Relaxed structures from a DFT study of CCCHCHCCC adsorbed on Ru(0001)

They can include metastable forms and reference structures, such as a clean host or a free molecule. Learned potentials proposed many of the starting structures, and made any amorphous part.

A slab (C7H2Ru64), relaxed in rev-vdW-DF2 with the first 32 atoms held:
73
Lattice="10.8425 0 0 -5.4212 9.3898 0 0 0 25" pbc="T T F"
Ru 0 1.565 6
Ru 2.711 1.565 6
Ru 5.421 1.565 6
Ru 8.132 1.565 6
Ru -1.355 3.912 6
Ru 1.355 3.912 6
Ru 4.066 3.912 6
Ru 6.777 3.912 6
Ru -2.711 6.26 6
Ru 0 6.26 6
Ru 2.711 6.26 6
Ru 5.421 6.26 6
Ru -4.066 8.607 6
Ru -1.355 8.607 6
Ru 1.355 8.607 6
Ru 4.066 8.607 6
Ru 1.355 0.783 8.138
Ru 4.066 0.783 8.138
Ru 6.777 0.783 8.138
Ru 9.487 0.783 8.138
Ru 0 3.13 8.138
Ru 2.711 3.13 8.138
Ru 5.421 3.13 8.138
Ru 8.132 3.13 8.138
Ru -1.355 5.477 8.138
Ru 1.355 5.477 8.138
Ru 4.066 5.477 8.138
Ru 6.777 5.477 8.138
Ru -2.711 7.825 8.138
Ru 0 7.825 8.138
Ru 2.711 7.825 8.138
Ru 5.421 7.825 8.138
Ru 8.136 1.542 10.248
Ru -1.342 3.914 10.246
Ru 0.023 6.266 10.25
Ru -4.08 8.615 10.244
Ru -1.343 8.605 10.244
Ru 2.736 1.547 10.289
Ru 5.427 1.542 10.295
Ru -0.005 1.556 10.284
Ru 1.37 3.902 10.268
Ru 4.065 3.903 10.273
Ru 6.767 3.916 10.254
Ru 2.718 6.241 10.271
Ru -2.709 6.256 10.26
Ru 5.427 6.257 10.273
Ru 1.361 8.623 10.274
Ru 4.068 8.606 10.28
Ru 1.327 0.794 12.329
Ru 2.728 3.098 12.336
Ru 5.382 3.13 12.332
Ru 0.047 3.16 12.322
Ru 8.151 3.199 12.301
Ru 1.379 5.458 12.325
Ru 4.068 5.476 12.326
Ru 6.737 5.469 12.334
Ru 2.704 7.78 12.325
Ru 5.436 7.836 12.328
Ru 6.801 0.8 12.444
Ru 9.543 0.762 12.426
Ru -1.347 5.464 12.377
Ru -2.79 7.786 12.358
Ru 0.096 7.796 12.382
Ru 4.08 0.768 12.47
C 8.172 1.643 13.709
C -1.321 8.534 13.732
C -1.573 7.237 14.067
C 8.388 2.865 14.303
C -1.773 5.883 14.321
C 8.57 3.671 15.416
C -2.05 5.068 15.422
H 8.499 3.188 16.398
H -2.059 5.551 16.406

A slab (C7H2Ru64), relaxed in rev-vdW-DF2 with the first 32 atoms held:
73
Lattice="10.8425 0 0 -5.4212 9.3898 0 0 0 25" pbc="T T F"
Ru 0 1.565 6
Ru 2.711 1.565 6
Ru 5.421 1.565 6
Ru 8.132 1.565 6
Ru -1.355 3.912 6
Ru 1.355 3.912 6
Ru 4.066 3.912 6
Ru 6.777 3.912 6
Ru -2.711 6.26 6
Ru 0 6.26 6
Ru 2.711 6.26 6
Ru 5.421 6.26 6
Ru -4.066 8.607 6
Ru -1.355 8.607 6
Ru 1.355 8.607 6
Ru 4.066 8.607 6
Ru 1.355 0.783 8.138
Ru 4.066 0.783 8.138
Ru 6.777 0.783 8.138
Ru 9.487 0.783 8.138
Ru 0 3.13 8.138
Ru 2.711 3.13 8.138
Ru 5.421 3.13 8.138
Ru 8.132 3.13 8.138
Ru -1.355 5.477 8.138
Ru 1.355 5.477 8.138
Ru 4.066 5.477 8.138
Ru 6.777 5.477 8.138
Ru -2.711 7.825 8.138
Ru 0 7.825 8.138
Ru 2.711 7.825 8.138
Ru 5.421 7.825 8.138
Ru 1.369 3.904 10.225
Ru 4.049 8.617 10.239
Ru 0.006 1.543 10.267
Ru 2.716 1.565 10.273
Ru 5.417 1.567 10.275
Ru 8.141 1.563 10.274
Ru -1.343 3.917 10.278
Ru 4.068 3.908 10.273
Ru 6.79 3.905 10.259
Ru -2.692 6.249 10.252
Ru 0.002 6.247 10.278
Ru 2.733 6.266 10.267
Ru 5.432 6.261 10.284
Ru -4.061 8.598 10.284
Ru -1.342 8.6 10.259
Ru 1.362 8.601 10.274
Ru 1.366 0.779 12.329
Ru 4.054 0.788 12.33
Ru 6.777 0.782 12.32
Ru 9.492 0.788 12.323
Ru 5.41 3.137 12.33
Ru 8.114 3.089 12.333
Ru 4.074 5.47 12.329
Ru 2.708 7.817 12.323
Ru 0.027 7.861 12.333
Ru -0.089 3.065 12.367
Ru 2.78 3.09 12.421
Ru 6.772 5.469 12.378
Ru 1.367 5.588 12.368
Ru -2.705 7.832 12.377
Ru 5.388 7.845 12.405
Ru -1.256 5.42 12.575
C 1.398 3.888 13.553
C 6.532 7.186 13.834
C 0.259 4.544 14.048
C -3.196 6.536 14.142
C -2.025 5.86 14.386
C -0.174 4.79 15.392
C -1.35 5.472 15.572
H 0.436 4.434 16.226
H -1.753 5.71 16.559

A slab (C7H2Ru64), relaxed in rev-vdW-DF2 with the first 32 atoms held:
73
Lattice="10.8425 0 0 -5.4212 9.3898 0 0 0 25" pbc="T T F"
Ru 0 1.565 6
Ru 2.711 1.565 6
Ru 5.421 1.565 6
Ru 8.132 1.565 6
Ru -1.355 3.912 6
Ru 1.355 3.912 6
Ru 4.066 3.912 6
Ru 6.777 3.912 6
Ru -2.711 6.26 6
Ru 0 6.26 6
Ru 2.711 6.26 6
Ru 5.421 6.26 6
Ru -4.066 8.607 6
Ru -1.355 8.607 6
Ru 1.355 8.607 6
Ru 4.066 8.607 6
Ru 1.355 0.783 8.138
Ru 4.066 0.783 8.138
Ru 6.777 0.783 8.138
Ru 9.487 0.783 8.138
Ru 0 3.13 8.138
Ru 2.711 3.13 8.138
Ru 5.421 3.13 8.138
Ru 8.132 3.13 8.138
Ru -1.355 5.477 8.138
Ru 1.355 5.477 8.138
Ru 4.066 5.477 8.138
Ru 6.777 5.477 8.138
Ru -2.711 7.825 8.138
Ru 0 7.825 8.138
Ru 2.711 7.825 8.138
Ru 5.421 7.825 8.138
Ru 2.695 1.573 10.23
Ru 4.056 3.918 10.229
Ru -1.348 8.595 10.242
Ru 8.137 1.537 10.262
Ru -0.006 1.559 10.276
Ru 5.419 1.566 10.287
Ru -1.335 3.906 10.267
Ru 1.356 3.905 10.271
Ru 6.767 3.906 10.251
Ru -2.713 6.261 10.294
Ru 0.01 6.266 10.251
Ru 2.718 6.254 10.278
Ru 5.427 6.251 10.253
Ru -4.046 8.589 10.271
Ru 1.359 8.606 10.289
Ru 4.076 8.603 10.277
Ru 9.512 0.749 12.324
Ru 1.34 0.793 12.316
Ru 0.053 3.099 12.332
Ru 2.735 3.109 12.312
Ru 8.166 3.104 12.338
Ru 1.355 5.47 12.321
Ru 4.067 5.46 12.318
Ru 2.747 7.792 12.333
Ru 5.465 7.797 12.324
Ru 4.047 0.846 12.359
Ru 5.397 3.115 12.383
Ru -1.325 5.436 12.4
Ru 6.772 5.489 12.438
Ru 0.072 7.74 12.374
Ru -2.751 7.825 12.441
Ru 6.84 0.732 12.543
C -1.361 8.535 13.663
C -2.511 4.777 13.827
C 4.993 0.1 14.006
C 6.527 2.814 14.054
C 7.259 4.015 14.082
C 6.165 0.376 14.749
C 6.878 1.601 14.741
H 7.778 1.626 15.366
H 1.152 8.967 15.377

A slab (C7H2Ru64), relaxed in rev-vdW-DF2 with the first 32 atoms held:
73
Lattice="10.8425 0 0 -5.4212 9.3898 0 0 0 25" pbc="T T F"
Ru 0 1.565 6
Ru 2.711 1.565 6
Ru 5.421 1.565 6
Ru 8.132 1.565 6
Ru -1.355 3.912 6
Ru 1.355 3.912 6
Ru 4.066 3.912 6
Ru 6.777 3.912 6
Ru -2.711 6.26 6
Ru 0 6.26 6
Ru 2.711 6.26 6
Ru 5.421 6.26 6
Ru -4.066 8.607 6
Ru -1.355 8.607 6
Ru 1.355 8.607 6
Ru 4.066 8.607 6
Ru 1.355 0.783 8.138
Ru 4.066 0.783 8.138
Ru 6.777 0.783 8.138
Ru 9.487 0.783 8.138
Ru 0 3.13 8.138
Ru 2.711 3.13 8.138
Ru 5.421 3.13 8.138
Ru 8.132 3.13 8.138
Ru -1.355 5.477 8.138
Ru 1.355 5.477 8.138
Ru 4.066 5.477 8.138
Ru 6.777 5.477 8.138
Ru -2.711 7.825 8.138
Ru 0 7.825 8.138
Ru 2.711 7.825 8.138
Ru 5.421 7.825 8.138
Ru -1.359 3.911 10.249
Ru 4.082 3.91 10.243
Ru -4.067 8.6 10.246
Ru 1.356 8.579 10.239
Ru -0.007 1.56 10.261
Ru 2.718 1.56 10.29
Ru 5.417 1.569 10.252
Ru 8.152 1.559 10.274
Ru 1.37 3.922 10.266
Ru 6.769 3.913 10.273
Ru -0.001 6.246 10.272
Ru -2.702 6.26 10.271
Ru 2.718 6.253 10.28
Ru 5.422 6.256 10.278
Ru -1.359 8.61 10.267
Ru 4.072 8.613 10.274
Ru 6.789 0.737 12.326
Ru -1.362 5.464 12.321
Ru 1.349 5.532 12.338
Ru 4.075 5.459 12.323
Ru 6.787 5.491 12.331
Ru -0.004 7.789 12.314
Ru 2.691 7.816 12.313
Ru 5.422 7.801 12.316
Ru -2.723 7.853 12.321
Ru 4.041 0.735 12.418
Ru 1.379 0.778 12.379
Ru -0.03 3.189 12.377
Ru 2.685 3.16 12.402
Ru 5.391 3.202 12.413
Ru 8.14 3.188 12.391
Ru 9.487 0.69 12.537
C 5.3 1.539 13.722
C 1.476 2.451 13.788
C 0.238 1.965 14.044
C 7.918 1.97 14.029
C 6.524 1.968 14.078
C 8.802 1.054 14.698
C 10.221 1.05 14.707
H -0.147 0.268 15.309
H 8.333 0.265 15.297
